Relaxed surfaces of LaCo9Ge4 (I4/mcm)

Miller indices refer to the conventional cell with roughly a = 8.0 Å, c = 11.8 Å. A slab's termination, or an adsorbate's site, needn't be the most stable one. Unless it was free, the lattice is the bulk crystal's, which may come from another functional.

A (001) slab (36 Co, 16 Ge and 4 La atoms, net moment 58.7 μB), relaxed in r2SCAN:
56
Lattice="7.9144 0 0 0 7.9144 0 0 0 27.5841" pbc="T T F"
La 0 0 8.123
Co 4.884 0.814 8.856
Co 0.814 3.03 8.856
Co 7.1 4.884 8.856
Co 3.03 7.1 8.856
Ge 2.597 1.545 9.104
Ge 6.369 2.597 9.104
Ge 1.545 5.317 9.104
Ge 5.317 6.369 9.104
Co 3.957 0 10.844
Co 6.358 0.493 10.804
Co 0.493 1.556 10.804
Co 4.452 2.386 10.788
Co 2.386 3.462 10.788
Co 0 3.957 10.844
Co 5.529 4.452 10.788
Co 3.462 5.529 10.788
Co 7.422 6.358 10.804
Co 1.556 7.422 10.804
Ge 2.565 1.4 12.327
Ge 6.514 2.565 12.327
Ge 1.4 5.35 12.327
Ge 5.35 6.514 12.327
Co 4.891 0.93 12.896
Co 0.93 3.024 12.896
Co 6.984 4.891 12.896
Co 3.024 6.984 12.896
La 0 0 13.775
La 3.957 3.957 13.809
Co 3.027 0.933 14.688
Co 6.981 3.027 14.688
Co 0.933 4.887 14.688
Co 4.887 6.981 14.688
Ge 5.358 1.392 15.257
Ge 1.392 2.557 15.257
Ge 6.522 5.358 15.257
Ge 2.557 6.522 15.257
Co 3.957 0 16.74
Co 0 3.957 16.74
Co 1.572 0.495 16.796
Co 7.419 1.572 16.796
Co 3.465 2.401 16.78
Co 5.513 3.465 16.78
Co 2.401 4.45 16.78
Co 4.45 5.513 16.78
Co 0.495 6.343 16.796
Co 6.343 7.419 16.796
Ge 5.502 1.36 18.481
Ge 1.36 2.412 18.481
Ge 6.555 5.502 18.481
Ge 2.412 6.555 18.481
Co 3.143 0.927 18.728
Co 6.988 3.143 18.728
Co 0.927 4.772 18.728
Co 4.772 6.988 18.728
La 3.957 3.957 19.461

A (001) slab (36 Co, 16 Ge and 4 La atoms, net moment 59.2 μB), relaxed in r2SCAN with the first 18 atoms held:
56
Lattice="7.9144 0 0 0 7.9144 0 0 0 26.6913" pbc="T T F"
Ge 5.346 1.389 12.344
Ge 1.389 2.568 12.344
Ge 6.525 5.346 12.344
Ge 2.568 6.525 12.344
Co 3.024 0.934 12.899
Co 6.981 3.024 12.899
Co 0.934 4.891 12.899
Co 4.891 6.981 12.899
La 0 0 13.792
La 3.957 3.957 13.792
Co 4.891 0.934 14.685
Co 0.934 3.024 14.685
Co 6.981 4.891 14.685
Co 3.024 6.981 14.685
Ge 2.568 1.389 15.24
Ge 6.525 2.568 15.24
Ge 1.389 5.346 15.24
Ge 5.346 6.525 15.24
La 0 0 8.117
La 3.957 3.957 8.117
Co 3.093 0.864 8.821
Co 7.051 3.093 8.821
Co 0.864 4.821 8.821
Co 4.821 7.051 8.821
Ge 5.404 1.447 9.14
Ge 1.447 2.51 9.14
Ge 6.467 5.404 9.14
Ge 2.51 6.467 9.14
Co 3.957 0 10.831
Co 1.574 0.491 10.805
Co 7.424 1.574 10.805
Co 3.467 2.383 10.805
Co 5.531 3.467 10.805
Co 0 3.957 10.831
Co 2.383 4.448 10.805
Co 4.448 5.531 10.805
Co 0.491 6.341 10.805
Co 6.341 7.424 10.805
Co 3.957 0 16.752
Co 6.35 0.497 16.783
Co 0.497 1.565 16.783
Co 4.454 2.393 16.783
Co 2.393 3.46 16.783
Co 0 3.957 16.752
Co 5.522 4.454 16.783
Co 3.46 5.522 16.783
Co 7.418 6.35 16.783
Co 1.565 7.418 16.783
Ge 2.493 1.464 18.395
Ge 6.45 2.493 18.395
Ge 1.464 5.422 18.395
Ge 5.422 6.45 18.395
Co 4.813 0.855 18.747
Co 0.855 3.102 18.747
Co 7.059 4.813 18.747
Co 3.102 7.059 18.747

A (110) slab (36 Co, 16 Ge and 4 La atoms, net moment 57.4 μB), relaxed in r2SCAN:
56
Lattice="8.1844 0 0 -0.5311 8.1671 0 0 0 26.8326" pbc="T T F"
La 6.005 2.042 7.991
Ge 6.783 4.984 8.553
Ge 4.697 7.266 8.553
Co 1.073 1.162 8.705
Co 2.754 2.922 8.705
Co 3.418 0.657 9.311
Co 0.409 3.426 9.311
Co 4.332 4.575 9.289
Co 7.148 7.676 9.289
Ge 2.133 4.607 10.53
Co -0.088 5.599 10.501
Co 5.74 6.125 10.505
Co 3.384 6.652 10.501
Ge 1.163 7.644 10.53
Co 5.656 0.396 10.595
Co 6.355 3.687 10.595
Ge 7.645 1.656 10.688
Co 1.913 2.042 10.731
Ge 4.366 2.428 10.688
Co 4.35 4.671 11.874
Co 7.13 7.579 11.874
Co 3.409 0.57 11.962
Co 0.418 3.514 11.962
Ge 6.822 5.076 12.553
Ge 4.658 7.175 12.553
Co 0.952 1.006 12.705
Co 2.875 3.078 12.705
La 1.648 6.125 13.372
La 6.005 2.042 13.46
Co 4.778 5.09 14.128
Co 6.702 7.161 14.128
Ge 2.995 0.992 14.279
Ge 0.831 3.091 14.279
Co 7.236 4.653 14.871
Co 4.244 7.598 14.871
Co 0.523 0.588 14.958
Co 3.304 3.496 14.958
Ge 3.287 5.739 16.145
Co 5.74 6.125 16.101
Ge 0.008 6.511 16.145
Co 1.298 4.48 16.238
Co 1.997 7.771 16.238
Ge 6.49 0.524 16.303
Co 4.27 1.515 16.332
Co 1.913 2.042 16.327
Co 7.741 2.569 16.332
Ge 5.52 3.56 16.303
Co 0.505 0.492 17.544
Co 3.321 3.592 17.544
Co 7.244 4.741 17.522
Co 4.235 7.51 17.522
Co 4.899 5.245 18.128
Co 6.58 7.006 18.128
Ge 2.957 0.901 18.28
Ge 0.87 3.183 18.28
La 1.648 6.125 18.842

A (101) slab (36 Co, 16 Ge and 4 La atoms, net moment 54.4 μB), relaxed in r2SCAN with the first 21 atoms held:
56
Lattice="7.9144 0 0 -3.9572 7.1641 0 0 0 28.5497" pbc="T T F"
Co 6.981 0.532 12.39
Co 2.388 3.065 12.357
Ge -1.389 4.842 12.459
Co 0 2.793 12.768
Ge 1.389 0.743 13.077
Co 0.934 5.053 13.146
Co 5.526 2.52 13.18
Ge 5.346 0.092 14.059
Co 3.463 1.926 14.076
Co -0.934 6.542 14.132
La 3.957 5.282 14.417
Co -0.934 4.022 14.703
Co -0.494 1.473 14.759
Ge 1.389 3.307 14.776
Co 1.569 0.879 15.655
Co 0.934 5.51 15.689
Ge 5.346 2.656 15.758
Co 3.957 0.607 16.067
Co 3.024 2.867 16.445
Ge -1.389 5.722 16.375
Co 6.345 0.334 16.478
Ge 5.293 0.396 8.132
La -0.032 2.552 8.077
Co 3.063 1.186 8.461
Co -0.435 5.905 8.534
Co 4.9 2.667 9.068
Ge -2.624 6.918 9.086
Co 1.675 5.355 9.173
Co 3.986 4.921 9.316
Co 6.994 0.114 9.785
Ge 2.572 3.04 9.791
Co -1.652 4.593 9.912
Co 0.474 4.141 10.736
Co 0.946 1.567 10.806
Ge 6.516 2.257 10.8
La 3.934 0.308 11.165
Co 4.434 3.672 11.441
Co -3.011 6.206 11.39
Ge 2.61 5.496 11.484
Ge 2.623 5.103 17.312
Co 4.898 4.376 17.379
Co -3.476 6.918 17.387
La 0.002 3.06 17.633
Ge 2.646 1.119 18.138
Co 4.951 1.86 18.051
Co 0.465 6.42 18.097
Co -1.684 5.979 18.83
Co 3.076 3.283 19.02
Ge 6.447 0.326 19.097
Co 4.002 5.661 19.498
Ge 5.35 3.709 19.632
Co 1.72 5.151 19.567
Co 0.893 0.758 19.758
Co -0.408 4.715 20.224
Co -0.882 2.242 20.313
Ge 1.321 3.024 20.636

A (112) slab (54 Co, 24 Ge and 6 La atoms, net moment 85 μB), relaxed in r2SCAN with the first 36 atoms held:
84
Lattice="8.1844 0 0 0 11.1926 0 0 0 27.8907" pbc="T T F"
Co 3.841 2.798 11.436
Ge 0.552 8.394 11.521
La 2.179 0 11.904
Co 6.271 2.798 11.904
La 2.179 5.596 11.904
Co 6.271 8.394 11.904
Ge 3.805 8.394 12.286
Co 0.517 2.798 12.371
Co 5.355 6.357 12.881
Co 5.355 10.432 12.881
Ge 7.393 0.833 12.955
Ge 7.393 4.763 12.955
Co 7.798 7.074 13.335
Co 7.798 9.715 13.335
Co 4.878 1.459 13.391
Co 4.878 4.138 13.391
Ge 2.666 2.798 13.502
Co 1.82 8.394 13.592
Co 6.896 2.798 14.298
Ge 6.05 8.394 14.389
Co 3.838 7.055 14.5
Co 3.838 9.734 14.5
Co 0.917 1.478 14.556
Co 0.917 4.119 14.556
Ge 1.322 6.43 14.936
Ge 1.322 10.359 14.936
Co 3.36 0.76 15.01
Co 3.36 4.836 15.01
Co 0.014 8.394 15.519
Ge 4.91 2.798 15.605
La 6.537 0 15.987
Co 2.444 2.798 15.987
La 6.537 5.596 15.987
Co 2.444 8.394 15.987
Ge 8.163 2.798 16.369
Co 4.875 8.394 16.455
Co 1.89 8.345 7.913
La 6.149 0.058 8.079
Ge 7.704 2.857 8.339
Co 4.262 8.444 8.446
Ge 2.984 10.417 8.693
Ge 3.042 6.345 8.838
Co 1.02 0.693 8.98
Co 1.092 4.822 8.951
Ge 6.566 8.308 9.23
Co 3.464 3.964 9.31
Co 0.55 9.645 9.265
Co 3.432 1.496 9.351
Co 0.595 7.101 9.354
Co 5.63 2.781 9.542
Ge 1.608 2.765 10.242
Co 2.532 8.365 10.265
Co 7.678 4.144 10.444
Co 4.795 7.099 10.438
Co 4.796 9.694 10.422
Co 7.645 1.462 10.451
Ge 5.214 4.801 10.786
Ge 5.162 0.81 10.902
Co 7.21 6.371 10.904
Co 7.225 10.41 10.893
Co 1.569 4.81 16.925
Co 1.539 0.791 16.956
Ge 3.546 10.381 16.978
Ge 3.513 6.416 17.104
Co 3.973 4.125 17.44
Co 3.977 1.493 17.461
Co 1 6.998 17.483
Co 1.012 9.788 17.478
Ge 7.033 8.411 17.58
Co 6.242 2.82 17.817
Co 8.109 4.33 18.411
Co 3.02 8.444 18.372
Co 8.105 1.377 18.458
Ge 2.068 2.865 18.582
Co 5.171 7.232 18.743
Co 5.146 9.655 18.703
Co 7.51 6.489 19.046
Co 7.571 10.376 19.014
Ge 5.722 4.824 19.075
Ge 5.767 0.799 19.187
Co 4.412 2.783 19.409
Ge 0.964 8.335 19.629
La 2.588 11.137 19.801
Co 6.678 8.502 20.065
